Relaxed point defects in Sm2O3 (Immm)

Each is one defect in a periodic cell, named by the atoms that it adds and removes. Nearby atoms may have rearranged, and its site needn't be the most stable one. Unless it was free, the lattice is the bulk crystal's, which may come from another functional.

O in place of one Sm atom (O37Sm23, charge -2, atomic moments summing to 0.9 μB), loosely relaxed in r2SCAN+rVV10:
60
Lattice="8.7825 2.1668 -5.6655 8.7825 2.1668 5.6655 7.026 -8.6674 0" pbc="T T T"
O 14.847 -6.616 -4.844
Sm 12.307 -2.159 -3.977
O 12.34 -4.311 -3.229
O 12.276 -0.011 -3.246
O 15.774 -4.222 -3.133
O 8.818 -0.1 -3.14
O 10.613 -6.503 -2.487
O 14.009 2.186 -2.49
O 7.037 -2.226 -2.444
O 10.581 -2.209 -2.448
O 14.031 -2.106 -2.444
O 17.583 -2.117 -2.447
O 10.792 2.178 -2.176
O 13.717 -6.494 -2.031
Sm 20.9 -4.343 -1.79
Sm 7.063 -4.355 -1.664
Sm 17.482 -4.364 -1.719
Sm 10.595 -4.342 -1.689
Sm 14.087 -4.34 -1.667
Sm 3.683 -0.014 -1.724
Sm 7.114 0.021 -1.7
Sm 10.519 0.036 -1.699
Sm 14.012 0.041 -1.709
Sm 17.568 0.024 -1.665
O 22.679 -4.318 -0.178
O 2.045 -0.005 -0.212
O 5.278 -4.359 -0.007
O 8.802 -4.309 0.002
O 19.337 -4.286 0.004
O 5.332 -0.072 0.015
O 12.337 -0.036 0.028
O 15.825 -0.003 -0.011
O 19.351 0.009 -0.008
O 12.281 -4.262 0.053
O 15.819 -4.328 0.057
O 8.818 -0.004 0.051
Sm 14.085 -4.389 1.732
Sm 7.018 -4.321 1.728
Sm 10.524 -4.261 1.676
Sm 17.636 -4.343 1.682
Sm 14.104 -0.062 1.672
Sm 3.319 -0.021 1.67
Sm 6.998 0.039 1.704
Sm 10.56 0.028 1.69
Sm 17.592 0.004 1.718
Sm 21.215 -4.326 1.8
O 14.184 2.129 2.324
O 10.487 -6.459 2.361
O 14.054 -6.502 2.527
O 14.084 -2.222 2.475
O 17.599 -2.195 2.482
O 7.035 -2.124 2.489
O 10.551 -2.124 2.469
O 10.589 2.172 2.461
O 12.275 -4.33 3.221
O 12.358 -0.018 3.191
O 15.858 -4.372 3.272
O 8.821 0.039 3.273
Sm 12.316 -2.163 3.974
Sm 8.971 2.162 4.125

O in place of one Sm atom (O37Sm23, charge -4, atomic moments summing to 0.9 μB), loosely relaxed in r2SCAN+rVV10:
60
Lattice="8.7825 2.1668 -5.6655 8.7825 2.1668 5.6655 7.026 -8.6674 0" pbc="T T T"
Sm 12.345 -2.179 -3.949
O 12.383 -4.318 -3.202
O 12.284 -0.017 -3.223
O 15.846 -4.177 -3.091
O 8.84 -0.152 -3.089
O 13.995 2.167 -2.561
O 10.675 -6.518 -2.517
O 7.053 -2.245 -2.415
O 10.616 -2.238 -2.417
O 14.058 -2.09 -2.412
O 17.623 -2.082 -2.415
O 13.912 -6.505 -2.195
O 10.79 2.17 -2.135
Sm 10.651 -4.402 -1.702
Sm 14.151 -4.367 -1.688
Sm 17.576 -4.341 -1.683
Sm 21.066 -4.337 -1.662
Sm 3.603 0.012 -1.71
Sm 7.095 0.018 -1.694
Sm 10.526 0.023 -1.679
Sm 14.033 0.082 -1.688
Sm 7.077 -4.387 -1.637
Sm 17.584 0.057 -1.633
O 22.591 -3.29 -0.207
O 1.971 0.003 -0.154
O 15.543 3.256 -0.22
O 8.814 -4.307 0.015
O 12.32 -4.306 0.036
O 19.307 -4.263 0.017
O 5.303 -4.239 0.022
O 15.849 -0.109 0.023
O 5.338 -0.036 0.01
O 12.356 -0.037 0.046
O 19.369 -0.005 0.022
O 15.842 -4.325 0.068
O 8.833 -0.011 0.07
Sm 21.421 -4.35 1.621
Sm 14.125 -4.384 1.745
Sm 17.662 -4.381 1.725
Sm 10.554 -4.291 1.691
Sm 3.313 0.012 1.706
Sm 7.008 0.047 1.72
Sm 14.112 -0.032 1.695
Sm 7.056 -4.315 1.76
Sm 17.608 -0.016 1.759
Sm 10.542 0.063 1.752
O 10.493 -6.454 2.382
O 14.171 2.109 2.408
O 14.096 -6.502 2.503
O 14.1 -2.207 2.487
O 17.618 -2.209 2.508
O 7.057 -2.12 2.508
O 10.563 -2.118 2.485
O 10.571 2.173 2.497
O 12.288 -4.301 3.158
O 12.359 -0.024 3.226
O 15.86 -4.371 3.288
O 8.819 0.041 3.289
Sm 12.335 -2.188 3.985
Sm 15.718 -6.5 4.362

Sm in place of one O atom (O35Sm25, charge +1), loosely relaxed in r2SCAN+rVV10:
60
Lattice="8.7825 2.1668 -5.6655 8.7825 2.1668 5.6655 7.026 -8.6674 0" pbc="T T T"
Sm 12.307 -2.162 -4.018
Sm 8.803 2.173 -3.995
O 12.313 -4.326 -3.259
O 15.853 -4.337 -3.232
O 8.812 0.015 -3.232
O 12.276 0.029 -3.233
O 10.549 -6.486 -2.464
O 7.033 -2.158 -2.472
O 10.563 -2.186 -2.503
O 14.048 -2.153 -2.495
O 17.576 -2.147 -2.487
O 14.072 2.15 -2.486
O 14.069 -6.488 -2.389
Sm 3.466 0 -1.755
Sm 21.143 -4.36 -1.731
Sm 7.045 -4.317 -1.694
Sm 10.572 -4.308 -1.689
Sm 14.029 -4.298 -1.743
Sm 17.657 -4.229 -1.704
Sm 10.597 -0.111 -1.707
Sm 6.966 -0.005 -1.742
Sm 14.055 -0.016 -1.694
Sm 17.562 0.003 -1.698
O 5.142 -0.1 -0.066
O 5.283 -4.341 -0.018
O 8.803 -4.315 -0.02
O 15.839 -4.273 -0.026
O 22.879 -4.347 -0.032
O 12.261 -4.203 -0.017
O 19.409 -4.186 -0.048
O 12.342 -0.171 -0.019
O 8.828 -0.061 -0.028
O 1.753 0.009 -0.045
O 15.819 -0.035 -0.023
O 19.324 0.009 -0.022
Sm 8.882 2.168 0.235
Sm 21.133 -4.318 1.632
Sm 3.525 -0.016 1.603
Sm 7.039 -4.366 1.651
Sm 10.545 -4.37 1.653
Sm 13.984 -4.206 1.68
Sm 17.686 -4.153 1.687
Sm 10.641 -0.192 1.692
Sm 6.954 -0.124 1.655
Sm 14.077 0.012 1.659
Sm 17.572 0.05 1.655
O 10.42 2.163 2.091
O 14.157 -6.505 2.19
O 10.538 -6.547 2.422
O 7.026 -2.216 2.433
O 14.045 2.18 2.387
O 10.572 -2.252 2.473
O 14.045 -2.12 2.469
O 17.583 -2.091 2.455
O 8.789 -0.025 3.146
O 12.327 -4.358 3.209
O 15.839 -4.307 3.154
O 12.284 -0.006 3.21
Sm 8.797 2.169 3.908
Sm 12.309 -2.188 4.01

Sm in place of one O atom (O35Sm25, charge +3), loosely relaxed in r2SCAN+rVV10:
60
Lattice="8.7825 2.1668 -5.6655 8.7825 2.1668 5.6655 7.026 -8.6674 0" pbc="T T T"
Sm 12.301 -2.139 -4.097
Sm 8.785 2.167 -4.03
O 12.351 -4.325 -3.266
O 12.232 0.055 -3.236
O 15.868 -4.373 -3.097
O 8.802 0.039 -3.108
O 14.035 -2.065 -2.553
O 10.583 -6.519 -2.477
O 7.035 -2.251 -2.524
O 10.573 -2.251 -2.54
O 17.588 -2.087 -2.519
O 14.052 2.188 -2.493
O 14.163 -6.497 -2.202
Sm 13.947 -4.087 -1.751
Sm 7.037 -4.384 -1.713
Sm 10.529 -4.37 -1.716
Sm 21.127 -4.334 -1.7
Sm 17.698 -4.085 -1.67
Sm 6.908 -0.23 -1.75
Sm 10.657 -0.245 -1.692
Sm 3.481 -0.019 -1.734
Sm 17.581 0.047 -1.714
Sm 14.081 0.051 -1.714
Sm 15.666 -6.488 -0.545
O 5.3 -4.357 -0.03
O 15.841 -4.355 0.034
O 22.917 -4.357 0.037
O 8.804 -4.316 -0.038
O 12.307 -4.237 -0.042
O 19.43 -4.226 0.013
O 5.207 -0.07 -0.01
O 12.323 -0.146 -0.033
O 1.736 0.018 0.023
O 8.795 0.035 0.024
O 15.817 -0.014 -0.042
O 19.314 0.028 -0.035
Sm 7.053 -4.327 1.636
Sm 10.563 -4.303 1.626
Sm 14.055 -0.06 1.618
Sm 3.55 0.017 1.614
Sm 17.578 -0.012 1.635
Sm 14.012 -4.286 1.712
Sm 17.636 -4.297 1.699
Sm 21.12 -4.332 1.689
Sm 6.999 -0.052 1.704
Sm 10.611 -0.051 1.7
O 10.526 2.161 2.35
O 14.102 -6.505 2.358
O 7.029 -2.181 2.415
O 10.571 -2.181 2.427
O 14.047 -2.17 2.441
O 17.585 -2.16 2.415
O 14.072 2.148 2.424
O 10.517 -6.518 2.47
O 12.293 -4.357 3.194
O 15.833 -4.345 3.162
O 8.794 0.005 3.155
O 12.321 -0.002 3.192
Sm 8.8 2.166 3.923
Sm 12.304 -2.177 3.956

Sm in place of one O atom (O35Sm25, charge +5), loosely relaxed in r2SCAN+rVV10:
60
Lattice="8.7825 2.1668 -5.6655 8.7825 2.1668 5.6655 7.026 -8.6674 0" pbc="T T T"
Sm 8.796 1.958 -4.121
Sm 12.327 -2.2 -4.023
O 12.303 -0.045 -3.256
O 12.246 -4.337 -3.229
O 8.797 0.008 -3.246
O 14.166 -6.411 -2.57
O 7.048 -2.165 -2.565
O 10.459 2.192 -2.57
O 10.481 -6.514 -2.484
O 10.521 -2.184 -2.511
O 14.043 2.141 -2.508
O 14.213 -2.303 -2.422
O 17.37 -2.328 -2.429
Sm 6.981 -4.361 -1.801
Sm 10.434 -4.351 -1.755
Sm 17.622 0.035 -1.774
Sm 13.994 0.05 -1.769
Sm 21.116 -4.418 -1.689
Sm 3.537 -0.051 -1.655
Sm 7.046 -0.002 -1.7
Sm 10.555 0.013 -1.695
Sm 17.738 -4.477 -1.641
Sm 13.813 -4.432 -1.628
O 15.773 -4.385 -0.164
O 12.154 -4.455 -0.085
O 5.298 -4.375 -0.105
O 8.697 -4.35 -0.11
O 15.829 -0.053 -0.104
O 8.814 -0.007 -0.052
O 19.395 0.005 -0.085
O 12.318 0.071 -0.069
O 19.316 -4.461 -0.041
O 22.835 -4.384 -0.028
O 1.758 -0.025 -0.038
O 5.303 -0.023 -0.041
Sm 15.814 -2.222 0.35
Sm 21.103 -4.303 1.646
Sm 7.01 -4.121 1.571
Sm 10.544 -0.097 1.633
Sm 3.53 -0.024 1.624
Sm 7.041 -0.017 1.614
Sm 17.681 0.137 1.644
Sm 13.933 -4.578 1.685
Sm 17.656 -4.615 1.7
Sm 10.464 -4.421 1.653
Sm 13.982 0.222 1.655
O 14.253 -2.197 1.948
O 17.373 -2.211 1.992
O 10.541 -6.54 2.44
O 10.526 -2.266 2.412
O 7.035 -2.149 2.394
O 14.052 -6.603 2.466
O 10.584 2.017 2.47
O 14.067 2.267 2.482
O 12.297 -4.382 3.145
O 15.784 -4.386 3.059
O 12.373 -0.071 3.158
O 8.807 -0.044 3.163
Sm 12.29 -2.214 3.924
Sm 8.807 2.111 3.936

Sm in place of one O atom (O35Sm25, charge -1), loosely relaxed in r2SCAN+rVV10:
60
Lattice="8.7825 2.1668 -5.6655 8.7825 2.1668 5.6655 7.026 -8.6674 0" pbc="T T T"
Sm 12.28 -2.153 -4.003
Sm 15.827 -6.488 -3.932
O 12.268 -4.326 -3.255
O 15.829 -4.317 -3.169
O 8.768 0.012 -3.208
O 12.285 0.011 -3.241
O 7.015 -2.184 -2.451
O 10.547 -2.171 -2.481
O 14.021 -2.12 -2.499
O 17.569 -2.129 -2.461
O 10.601 -6.483 -2.381
O 14.057 2.176 -2.438
O 10.5 2.171 -2.264
O 14.117 -6.491 -2.232
Sm 7.028 -4.335 -1.698
Sm 10.544 -4.295 -1.667
Sm 13.978 -4.255 -1.711
Sm 17.689 -4.272 -1.699
Sm 21.162 -4.327 -1.707
Sm 10.559 -0.052 -1.677
Sm 3.462 0.008 -1.689
Sm 6.963 -0.048 -1.653
Sm 14.04 0.003 -1.684
Sm 17.542 0.031 -1.686
O 8.793 -0.204 -0.057
O 5.263 -4.365 -0.005
O 8.756 -4.326 0
O 22.896 -4.326 0.004
O 12.201 -4.17 0.007
O 19.512 -4.245 -0.006
O 5.143 -0.115 -0.005
O 12.35 -0.09 -0.004
O 1.712 0.037 0.006
O 15.798 0.096 -0.004
O 19.293 0.055 -0.003
Sm 15.77 -6.444 0.251
Sm 7.023 -4.35 1.684
Sm 10.523 -4.316 1.68
Sm 21.17 -4.333 1.694
Sm 13.941 -4.19 1.704
Sm 17.742 -4.217 1.707
Sm 6.954 -0.072 1.657
Sm 10.569 -0.058 1.659
Sm 3.472 -0.001 1.681
Sm 14.045 0.033 1.679
Sm 17.541 0.045 1.681
O 14.155 -6.466 2.191
O 10.449 2.193 2.218
O 10.594 -6.495 2.399
O 7.019 -2.197 2.443
O 14.039 2.182 2.428
O 10.536 -2.18 2.471
O 14.013 -2.083 2.507
O 17.578 -2.094 2.475
O 15.831 -4.31 3.105
O 8.765 0.01 3.211
O 12.267 0.027 3.229
O 12.272 -4.31 3.255
Sm 15.825 -6.488 3.94
Sm 12.271 -2.128 4.008

Sm in place of one O atom (O35Sm25, charge -3), loosely relaxed in r2SCAN+rVV10:
60
Lattice="8.7825 2.1668 -5.6655 8.7825 2.1668 5.6655 7.026 -8.6674 0" pbc="T T T"
Sm 12.311 -2.158 -4.025
Sm 8.79 2.169 -3.963
O 12.336 -4.324 -3.285
O 8.799 -0.001 -3.258
O 12.271 0.021 -3.258
O 15.855 -4.334 -3.25
O 7.028 -2.198 -2.469
O 10.566 -2.204 -2.502
O 14.052 -2.127 -2.492
O 17.583 -2.139 -2.471
O 10.575 -6.494 -2.444
O 14.055 2.161 -2.438
O 14.126 -6.492 -2.186
Sm 7.054 -4.339 -1.701
Sm 10.574 -4.334 -1.7
Sm 14.064 -4.258 -1.673
Sm 21.154 -4.339 -1.73
Sm 6.98 -0.055 -1.687
Sm 3.459 -0.001 -1.746
Sm 14.05 -0.002 -1.698
Sm 17.561 0.011 -1.7
Sm 17.645 -4.234 -1.644
Sm 10.555 -0.119 -1.65
O 15.854 -4.044 -0.051
O 8.769 -0.282 -0.059
O 5.127 -0.08 -0.094
O 1.725 0.01 -0.056
O 8.806 -4.367 -0.025
O 5.286 -4.345 -0.025
O 22.889 -4.347 -0.049
O 12.251 -4.237 -0.023
O 19.496 -4.232 -0.031
O 12.354 -0.119 -0.026
O 15.816 0.023 -0.028
O 19.328 0.023 -0.027
Sm 8.795 2.17 0.186
Sm 10.56 -4.354 1.649
Sm 14.034 -4.235 1.627
Sm 17.655 -4.237 1.621
Sm 6.964 -0.09 1.609
Sm 10.573 -0.108 1.626
Sm 3.536 -0.01 1.614
Sm 14.06 0.003 1.646
Sm 17.563 0.027 1.65
Sm 7.051 -4.36 1.65
Sm 21.165 -4.317 1.661
O 14.155 -6.501 2.128
O 10.409 2.165 2.113
O 10.554 -6.526 2.402
O 7.03 -2.216 2.41
O 10.556 -2.227 2.443
O 14.056 -2.12 2.442
O 17.584 -2.114 2.421
O 14.05 2.176 2.356
O 12.322 -4.343 3.234
O 15.839 -4.321 3.213
O 8.771 -0.016 3.21
O 12.291 0 3.222
Sm 8.794 2.167 3.93
Sm 12.307 -2.173 3.974

Sm in place of one O atom (O35Sm25, charge +2, atomic moments summing to 0.5 μB), loosely relaxed in r2SCAN+rVV10:
60
Lattice="8.7825 2.1668 -5.6655 8.7825 2.1668 5.6655 7.026 -8.6674 0" pbc="T T T"
Sm 15.8 -6.494 -4.012
Sm 12.308 -2.157 -4.014
O 12.312 -4.326 -3.252
O 15.861 -4.356 -3.207
O 8.819 0.033 -3.213
O 12.277 0.039 -3.228
O 10.547 -6.483 -2.491
O 7.033 -2.154 -2.48
O 10.565 -2.181 -2.497
O 14.049 -2.155 -2.497
O 17.582 -2.157 -2.48
O 14.073 2.149 -2.501
O 14.084 -6.486 -2.399
Sm 3.476 0.004 -1.765
Sm 6.975 -0.017 -1.757
Sm 21.129 -4.359 -1.744
Sm 7.047 -4.306 -1.685
Sm 10.57 -4.301 -1.683
Sm 14.024 -4.281 -1.745
Sm 17.653 -4.235 -1.706
Sm 10.602 -0.111 -1.71
Sm 14.056 -0.03 -1.689
Sm 17.564 -0.008 -1.686
O 22.885 -4.355 -0.07
O 19.422 -4.214 -0.054
O 5.168 -0.085 -0.091
O 1.749 0.013 -0.078
O 5.29 -4.344 -0.012
O 8.811 -4.326 -0.012
O 15.822 -4.292 -0.031
O 12.286 -4.231 -0.014
O 12.324 -0.142 -0.017
O 8.797 -0.049 -0.036
O 15.812 -0.016 -0.018
O 19.321 0.027 -0.016
Sm 8.847 2.165 0.317
Sm 21.135 -4.311 1.64
Sm 3.542 -0.018 1.579
Sm 7.041 -4.378 1.659
Sm 10.543 -4.377 1.659
Sm 13.981 -4.168 1.692
Sm 17.68 -4.128 1.681
Sm 6.952 -0.166 1.663
Sm 10.639 -0.215 1.69
Sm 14.079 0.014 1.661
Sm 17.575 0.057 1.658
O 10.395 2.165 2.098
O 14.193 -6.506 2.163
O 10.539 -6.558 2.43
O 7.026 -2.233 2.448
O 14.045 2.185 2.393
O 10.574 -2.262 2.484
O 14.042 -2.104 2.488
O 17.587 -2.079 2.462
O 15.847 -4.301 3.136
O 8.782 -0.032 3.127
O 12.337 -4.362 3.208
O 12.268 0 3.2
Sm 8.795 2.169 3.906
Sm 12.308 -2.184 4.023

Sm in place of one O atom (O35Sm25, charge +4, atomic moments summing to 0.4 μB), relaxed in r2SCAN+rVV10:
60
Lattice="8.7825 2.1668 -5.6655 8.7825 2.1668 5.6655 7.026 -8.6674 0" pbc="T T T"
Sm 8.785 2.092 -4.078
Sm 12.336 -2.194 -4.022
O 12.3 -0.046 -3.263
O 12.257 -4.341 -3.243
O 8.795 0.054 -3.237
O 7.051 -2.166 -2.582
O 10.477 -6.513 -2.483
O 14.088 -6.481 -2.538
O 10.521 -2.184 -2.522
O 14.038 2.139 -2.516
O 10.512 2.156 -2.544
O 14.158 -2.253 -2.392
O 17.445 -2.263 -2.391
Sm 7.002 -4.358 -1.783
Sm 10.467 -4.35 -1.756
Sm 13.997 0.039 -1.777
Sm 17.623 0.029 -1.782
Sm 17.687 -4.462 -1.707
Sm 13.887 -4.436 -1.694
Sm 21.092 -4.416 -1.7
Sm 3.524 -0.049 -1.655
Sm 7.036 -0.001 -1.709
Sm 10.551 0.016 -1.701
O 5.307 -4.371 -0.108
O 12.189 -4.448 -0.093
O 15.778 -4.382 -0.121
O 8.717 -4.337 -0.11
O 15.829 -0.042 -0.099
O 19.406 0.015 -0.086
O 12.314 0.067 -0.06
O 19.292 -4.461 -0.049
O 22.821 -4.396 -0.03
O 1.743 -0.038 -0.037
O 5.291 -0.038 -0.044
O 8.807 -0.008 -0.048
Sm 15.834 -2.213 0.364
Sm 10.481 -4.402 1.645
Sm 7.018 -4.258 1.618
Sm 21.09 -4.318 1.639
Sm 7.031 -0.058 1.618
Sm 10.537 -0.087 1.629
Sm 3.52 -0.033 1.622
Sm 17.679 0.186 1.642
Sm 13.943 -4.59 1.665
Sm 17.653 -4.614 1.687
Sm 13.97 0.21 1.654
O 14.265 -2.2 1.952
O 17.383 -2.198 1.995
O 10.538 -6.533 2.418
O 7.036 -2.2 2.403
O 10.545 -2.249 2.405
O 14.042 -6.619 2.454
O 10.573 2.021 2.472
O 14.037 2.248 2.471
O 12.306 -4.378 3.14
O 15.784 -4.389 3.075
O 12.366 -0.072 3.165
O 8.799 -0.043 3.15
Sm 12.298 -2.215 3.927
Sm 8.788 2.102 3.949
